Relaxed structures from a DFT study of these cases:
- S in place of one Rh atom in the top plane of the stepped Rh(211) surface
- S in place of one Rh atom 0.7 Å below the stepped Rh(211) surface
- S in place of one Rh atom 2.2 Å below the stepped Rh(211) surface
- S in place of one Rh atom 4.5 Å below the stepped Rh(211) surface

They can include metastable forms, forms that only their symmetry keeps from distorting, and reference structures, such as a clean host or a free molecule. Many lattices were held, and may come from another functional. Learned potentials proposed many of the starting structures, and made any amorphous part.

A slab (55 Rh and 1 S atoms), relaxed in rev-vdW-DF2 with the first 16 atoms held:
56
Lattice="8.5123 0 0 -1.7025 8.3403 0 0 0 23.6" pbc="T T F"
Rh 4.256 1.738 5.5
Rh 5.959 3.823 5.5
Rh -0.851 5.908 5.5
Rh 0.851 7.993 5.5
Rh 6.81 1.39 6.277
Rh 0 3.475 6.277
Rh 1.702 5.56 6.277
Rh 3.405 7.645 6.277
Rh 0.851 1.042 7.054
Rh 2.554 3.128 7.054
Rh 4.256 5.213 7.054
Rh 5.959 7.298 7.054
Rh 3.405 0.695 7.831
Rh 5.107 2.78 7.831
Rh 6.81 4.865 7.831
Rh 0 6.95 7.831
Rh 5.979 0.335 8.583
Rh 7.678 2.416 8.583
Rh 0.869 4.502 8.575
Rh 2.572 6.588 8.575
Rh 1.716 2.073 9.377
Rh 3.417 4.161 9.376
Rh 5.121 6.244 9.377
Rh -1.69 8.33 9.379
Rh 4.265 1.73 10.14
Rh 5.968 3.816 10.14
Rh -0.845 5.901 10.14
Rh 0.859 7.988 10.14
Rh 6.813 1.387 10.901
Rh 0.007 3.476 10.893
Rh 1.699 5.563 10.91
Rh 3.406 7.638 10.892
Rh 0.849 1.048 11.698
Rh 2.555 3.13 11.69
Rh 4.254 5.211 11.69
Rh 5.953 7.299 11.697
Rh 3.396 0.703 12.447
Rh 5.101 2.786 12.444
Rh 6.8 4.872 12.447
Rh -0.007 6.956 12.449
Rh 5.979 0.326 13.234
Rh 7.686 2.417 13.236
Rh 0.864 4.494 13.206
Rh 2.579 6.595 13.205
Rh 1.725 2.078 14.054
Rh 3.421 4.157 14.063
Rh 5.12 6.234 14.054
Rh -1.666 8.31 14.054
Rh -0.855 5.9 14.728
Rh 0.859 7.998 14.728
Rh 4.248 1.732 14.751
Rh 5.964 3.831 14.751
S 6.634 1.529 15.223
Rh 1.67 5.587 15.443
Rh 0.054 3.568 15.475
Rh 3.326 7.577 15.473

A slab (55 Rh and 1 S atoms), relaxed in rev-vdW-DF2 with the first 16 atoms held:
56
Lattice="8.5123 0 0 -1.7025 8.3403 0 0 0 23.6" pbc="T T F"
Rh 4.256 1.738 5.5
Rh 5.959 3.823 5.5
Rh -0.851 5.908 5.5
Rh 0.851 7.993 5.5
Rh 6.81 1.39 6.277
Rh 0 3.475 6.277
Rh 1.702 5.56 6.277
Rh 3.405 7.645 6.277
Rh 0.851 1.042 7.054
Rh 2.554 3.128 7.054
Rh 4.256 5.213 7.054
Rh 5.959 7.298 7.054
Rh 3.405 0.695 7.831
Rh 5.107 2.78 7.831
Rh 6.81 4.865 7.831
Rh 0 6.95 7.831
Rh 5.978 0.339 8.582
Rh 7.683 2.42 8.575
Rh 0.871 4.503 8.577
Rh 2.58 6.593 8.579
Rh 1.714 2.077 9.377
Rh 3.421 4.159 9.376
Rh 5.118 6.244 9.373
Rh -1.693 8.333 9.378
Rh 5.966 3.818 10.138
Rh -0.852 5.905 10.141
Rh 0.858 7.985 10.13
Rh 4.264 1.732 10.153
Rh 6.816 1.393 10.899
Rh -0.001 3.481 10.906
Rh 1.704 5.56 10.88
Rh 3.411 7.651 10.9
Rh 0.856 1.031 11.692
Rh 2.552 3.125 11.694
Rh 4.252 5.214 11.698
Rh 5.958 7.283 11.692
Rh -0.003 6.952 12.427
Rh 3.416 0.714 12.485
Rh 5.101 2.756 12.483
Rh 6.775 4.851 12.479
Rh 5.985 0.346 13.196
Rh 7.671 2.433 13.2
Rh 0.867 4.538 13.203
Rh 2.583 6.623 13.225
Rh 1.704 2.067 14.007
Rh 3.377 4.176 13.993
Rh 6.816 8.267 14.031
Rh 5.086 6.233 14.074
Rh -0.867 5.88 14.732
Rh 0.798 7.991 14.685
Rh 5.845 3.691 14.809
Rh 1.665 5.629 15.444
Rh 3.261 7.969 15.419
Rh 7.199 1.442 15.533
Rh 0.065 3.557 15.452
S 5.086 1.812 16.033

A slab (55 Rh and 1 S atoms), relaxed in rev-vdW-DF2 with the first 16 atoms held:
56
Lattice="8.5123 0 0 -1.7025 8.3403 0 0 0 23.6" pbc="T T F"
Rh 4.256 1.738 5.5
Rh 5.959 3.823 5.5
Rh -0.851 5.908 5.5
Rh 0.851 7.993 5.5
Rh 6.81 1.39 6.277
Rh 0 3.475 6.277
Rh 1.702 5.56 6.277
Rh 3.405 7.645 6.277
Rh 0.851 1.042 7.054
Rh 2.554 3.128 7.054
Rh 4.256 5.213 7.054
Rh 5.959 7.298 7.054
Rh 3.405 0.695 7.831
Rh 5.107 2.78 7.831
Rh 6.81 4.865 7.831
Rh 0 6.95 7.831
Rh 5.972 0.333 8.58
Rh 7.68 2.416 8.575
Rh 0.868 4.5 8.577
Rh 2.569 6.583 8.572
Rh 1.715 2.073 9.379
Rh 3.415 4.161 9.377
Rh 5.116 6.248 9.373
Rh -1.692 8.334 9.376
Rh 4.261 1.734 10.149
Rh 5.969 3.821 10.13
Rh -0.847 5.907 10.147
Rh 0.856 7.988 10.14
Rh 6.812 1.388 10.894
Rh 0.002 3.471 10.896
Rh 1.694 5.552 10.905
Rh 3.398 7.636 10.89
Rh 0.846 1.048 11.699
Rh 2.549 3.132 11.698
Rh 4.258 5.213 11.683
Rh 5.971 7.291 11.684
Rh 6.805 4.874 12.43
Rh -0.001 6.968 12.448
Rh 3.42 0.71 12.508
Rh 5.103 2.778 12.486
Rh 6.003 0.281 13.162
Rh 7.662 2.408 13.223
Rh 0.842 4.498 13.226
Rh 2.559 6.569 13.198
Rh 5.128 6.258 14.045
Rh 8.508 0.004 14.068
Rh 1.667 2.066 14.089
Rh 3.43 4.188 14.094
S 4.017 1.974 14.532
Rh 6.025 3.954 14.739
Rh -0.839 5.93 14.751
Rh 0.859 7.932 14.768
Rh 6.342 1.495 15.349
Rh 3.403 7.598 15.424
Rh -0.064 3.488 15.466
Rh 1.668 5.555 15.462

A slab (55 Rh and 1 S atoms), relaxed in rev-vdW-DF2 with the first 16 atoms held:
56
Lattice="8.5123 0 0 -1.7025 8.3403 0 0 0 23.6" pbc="T T F"
Rh 4.256 1.738 5.5
Rh 5.959 3.823 5.5
Rh -0.851 5.908 5.5
Rh 0.851 7.993 5.5
Rh 6.81 1.39 6.277
Rh 0 3.475 6.277
Rh 1.702 5.56 6.277
Rh 3.405 7.645 6.277
Rh 0.851 1.042 7.054
Rh 2.554 3.128 7.054
Rh 4.256 5.213 7.054
Rh 5.959 7.298 7.054
Rh 3.405 0.695 7.831
Rh 5.107 2.78 7.831
Rh 6.81 4.865 7.831
Rh 0 6.95 7.831
Rh 5.979 0.337 8.578
Rh 7.678 2.414 8.581
Rh 0.865 4.503 8.584
Rh 2.572 6.59 8.588
Rh 1.714 2.07 9.374
Rh 3.417 4.163 9.375
Rh 5.126 6.248 9.366
Rh -1.694 8.329 9.369
Rh 4.271 1.729 10.144
Rh 5.97 3.813 10.142
Rh -0.845 5.898 10.139
Rh 0.862 7.989 10.143
Rh 6.813 1.384 10.917
Rh 0.003 3.47 10.898
Rh 1.696 5.567 10.916
Rh 3.413 7.644 10.895
Rh 0.845 1.05 11.687
Rh 2.553 3.128 11.674
Rh 4.25 5.213 11.682
Rh 5.954 7.3 11.69
Rh 6.799 4.865 12.449
Rh -0.008 6.956 12.446
Rh 3.401 0.706 12.458
Rh 5.11 2.779 12.471
Rh 0.85 4.506 13.188
Rh 2.575 6.605 13.205
Rh 5.992 0.352 13.273
Rh 7.663 2.399 13.267
Rh 5.127 6.253 14.034
Rh -1.679 8.32 13.998
Rh 1.701 2.058 14.05
Rh 3.447 4.163 14.063
Rh 5.98 3.827 14.72
Rh -0.859 5.913 14.74
Rh 0.845 7.975 14.731
Rh 4.295 1.703 14.753
Rh 3.343 7.614 15.439
Rh -0.02 3.558 15.456
Rh 1.679 5.601 15.471
S 2.279 3.354 15.944

A slab (55 Rh and 1 S atoms), relaxed in rev-vdW-DF2 with the first 16 atoms held:
56
Lattice="8.5123 0 0 -1.7025 8.3403 0 0 0 23.6" pbc="T T F"
Rh 4.256 1.738 5.5
Rh 5.959 3.823 5.5
Rh -0.851 5.908 5.5
Rh 0.851 7.993 5.5
Rh 6.81 1.39 6.277
Rh 0 3.475 6.277
Rh 1.702 5.56 6.277
Rh 3.405 7.645 6.277
Rh 0.851 1.042 7.054
Rh 2.554 3.128 7.054
Rh 4.256 5.213 7.054
Rh 5.959 7.298 7.054
Rh 3.405 0.695 7.831
Rh 5.107 2.78 7.831
Rh 6.81 4.865 7.831
Rh 0 6.95 7.831
Rh 5.979 0.331 8.585
Rh 7.678 2.417 8.575
Rh 0.865 4.506 8.59
Rh 2.572 6.589 8.575
Rh 1.717 2.076 9.375
Rh 3.417 4.158 9.375
Rh 5.117 6.248 9.373
Rh -1.693 8.333 9.373
Rh 5.967 3.813 10.139
Rh -0.837 5.896 10.136
Rh 0.863 7.987 10.139
Rh 4.275 1.722 10.15
Rh 6.816 1.387 10.912
Rh 0.002 3.472 10.907
Rh 1.706 5.559 10.907
Rh 3.409 7.64 10.912
Rh 0.835 1.049 11.683
Rh 2.558 3.124 11.7
Rh 4.247 5.228 11.683
Rh 5.956 7.3 11.661
Rh 3.409 0.7 12.45
Rh 5.103 2.775 12.45
Rh 6.801 4.869 12.441
Rh -0.006 6.958 12.441
Rh 7.666 2.426 13.215
Rh 0.869 4.503 13.209
Rh 2.561 6.599 13.215
S 6.263 0.098 14.016
Rh 5.121 6.203 14.02
Rh -1.649 8.338 14.02
Rh 1.715 2.07 14.06
Rh 3.422 4.161 14.06
Rh 4.24 1.75 14.71
Rh 5.965 3.812 14.736
Rh -0.834 5.894 14.723
Rh 0.863 7.988 14.736
Rh -0.013 3.522 15.457
Rh 1.654 5.564 15.457
Rh 6.772 1.541 15.609
Rh 3.249 7.652 15.61

A slab (55 Rh and 1 S atoms), relaxed in rev-vdW-DF2 with the first 16 atoms held:
56
Lattice="8.5123 0 0 -1.7025 8.3403 0 0 0 23.6" pbc="T T F"
Rh 4.256 1.738 5.5
Rh 5.959 3.823 5.5
Rh -0.851 5.908 5.5
Rh 0.851 7.993 5.5
Rh 6.81 1.39 6.277
Rh 0 3.475 6.277
Rh 1.702 5.56 6.277
Rh 3.405 7.645 6.277
Rh 0.851 1.042 7.054
Rh 2.554 3.128 7.054
Rh 4.256 5.213 7.054
Rh 5.959 7.298 7.054
Rh 3.405 0.695 7.831
Rh 5.107 2.78 7.831
Rh 6.81 4.865 7.831
Rh 0 6.95 7.831
Rh 5.978 0.332 8.587
Rh 7.676 2.414 8.576
Rh 0.867 4.505 8.573
Rh 2.575 6.592 8.576
Rh 1.716 2.075 9.378
Rh 3.418 4.158 9.378
Rh 5.118 6.257 9.378
Rh 6.811 8.33 9.378
Rh 5.973 3.825 10.127
Rh -0.849 5.906 10.138
Rh 0.852 7.979 10.127
Rh 4.275 1.722 10.152
Rh 6.819 1.384 10.915
Rh 0.005 3.48 10.885
Rh 1.699 5.554 10.885
Rh 3.413 7.638 10.915
Rh 0.849 1.038 11.686
Rh 2.55 3.131 11.703
Rh 4.26 5.216 11.686
Rh 5.929 7.322 11.724
Rh 6.791 4.876 12.433
Rh -0.014 6.966 12.433
Rh 3.431 0.672 12.477
Rh 5.135 2.759 12.477
Rh 7.712 2.451 13.197
Rh 0.84 4.526 13.204
Rh 2.545 6.548 13.197
Rh 8.498 0.004 14.015
Rh 5.1 6.268 14.015
S 4.981 1.146 14.119
Rh 1.688 2.096 14.057
Rh 3.392 4.182 14.057
Rh -0.876 5.928 14.73
Rh 5.947 3.888 14.756
Rh 0.784 7.991 14.756
Rh 6.805 1.401 15.353
Rh 3.393 7.648 15.353
Rh -0.042 3.527 15.455
Rh 1.643 5.591 15.455
Rh 3.804 2.106 15.59

A slab (55 Rh and 1 S atoms), relaxed in rev-vdW-DF2 with the first 16 atoms held:
56
Lattice="8.5123 0 0 -1.7025 8.3403 0 0 0 23.6" pbc="T T F"
Rh 4.256 1.738 5.5
Rh 5.959 3.823 5.5
Rh -0.851 5.908 5.5
Rh 0.851 7.993 5.5
Rh 6.81 1.39 6.277
Rh 0 3.475 6.277
Rh 1.702 5.56 6.277
Rh 3.405 7.645 6.277
Rh 0.851 1.042 7.054
Rh 2.554 3.128 7.054
Rh 4.256 5.213 7.054
Rh 5.959 7.298 7.054
Rh 3.405 0.695 7.831
Rh 5.107 2.78 7.831
Rh 6.81 4.865 7.831
Rh 0 6.95 7.831
Rh 5.979 0.331 8.583
Rh 7.676 2.413 8.579
Rh 0.86 4.51 8.577
Rh 2.576 6.593 8.579
Rh 1.717 2.08 9.365
Rh 3.413 4.157 9.365
Rh 5.117 6.251 9.38
Rh -1.696 8.332 9.38
Rh 4.275 1.722 10.144
Rh 5.97 3.814 10.14
Rh -0.844 5.902 10.145
Rh 0.862 7.983 10.14
Rh 6.816 1.381 10.927
Rh 0.006 3.475 10.897
Rh 1.704 5.554 10.897
Rh 3.415 7.641 10.927
Rh 0.846 1.047 11.68
Rh 2.558 3.124 11.694
Rh 4.251 5.217 11.68
Rh 5.931 7.32 11.7
Rh 3.43 0.693 12.444
Rh 5.114 2.756 12.444
Rh 6.795 4.881 12.44
Rh -0.018 6.962 12.44
Rh 7.657 2.411 13.197
Rh 0.858 4.512 13.219
Rh 2.574 6.611 13.197
Rh 0.008 0.014 14.027
Rh 5.095 6.244 14.027
Rh 1.722 2.076 14.058
Rh 3.418 4.153 14.058
Rh 4.288 1.712 14.661
Rh 5.95 3.815 14.709
Rh 0.857 8.003 14.709
Rh -0.834 5.894 14.759
Rh 6.746 1.405 15.352
Rh -0.036 3.486 15.432
Rh 1.684 5.593 15.432
Rh 3.377 7.705 15.352
S 5.668 7.535 15.887

A slab (55 Rh and 1 S atoms), relaxed in rev-vdW-DF2 with the first 16 atoms held:
56
Lattice="8.5123 0 0 -1.7025 8.3403 0 0 0 23.6" pbc="T T F"
Rh 4.256 1.738 5.5
Rh 5.959 3.823 5.5
Rh -0.851 5.908 5.5
Rh 0.851 7.993 5.5
Rh 6.81 1.39 6.277
Rh 0 3.475 6.277
Rh 1.702 5.56 6.277
Rh 3.405 7.645 6.277
Rh 0.851 1.042 7.054
Rh 2.554 3.128 7.054
Rh 4.256 5.213 7.054
Rh 5.959 7.298 7.054
Rh 3.405 0.695 7.831
Rh 5.107 2.78 7.831
Rh 6.81 4.865 7.831
Rh 0 6.95 7.831
Rh 5.965 0.3 8.574
Rh 7.709 2.436 8.575
Rh 0.877 4.502 8.582
Rh 2.574 6.581 8.582
Rh 1.72 2.071 9.399
Rh 3.418 4.16 9.389
Rh 5.125 6.24 9.399
Rh -1.682 8.323 9.421
Rh 4.266 1.72 10.169
Rh 5.979 3.815 10.169
Rh -0.838 5.899 10.152
Rh 0.862 7.982 10.152
S 6.668 1.504 10.427
Rh 0.05 3.486 10.944
Rh 1.715 5.551 10.919
Rh 3.406 7.596 10.944
Rh 0.871 1.037 11.736
Rh 2.573 3.118 11.723
Rh 4.269 5.196 11.723
Rh 5.968 7.278 11.735
Rh 3.428 0.688 12.478
Rh 5.108 2.781 12.512
Rh 6.823 4.844 12.478
Rh 0.003 6.949 12.46
Rh 5.989 0.343 13.238
Rh 7.672 2.404 13.239
Rh 0.887 4.497 13.239
Rh 2.581 6.573 13.239
Rh 1.731 2.061 14.087
Rh 3.426 4.154 14.092
Rh 5.137 6.232 14.086
Rh -1.684 8.325 14.072
Rh 4.27 1.725 14.777
Rh 5.975 3.812 14.778
Rh -0.829 5.896 14.755
Rh 0.867 7.974 14.755
Rh 6.786 1.409 15.476
Rh -0.012 3.5 15.467
Rh 1.689 5.572 15.485
Rh 3.378 7.653 15.467
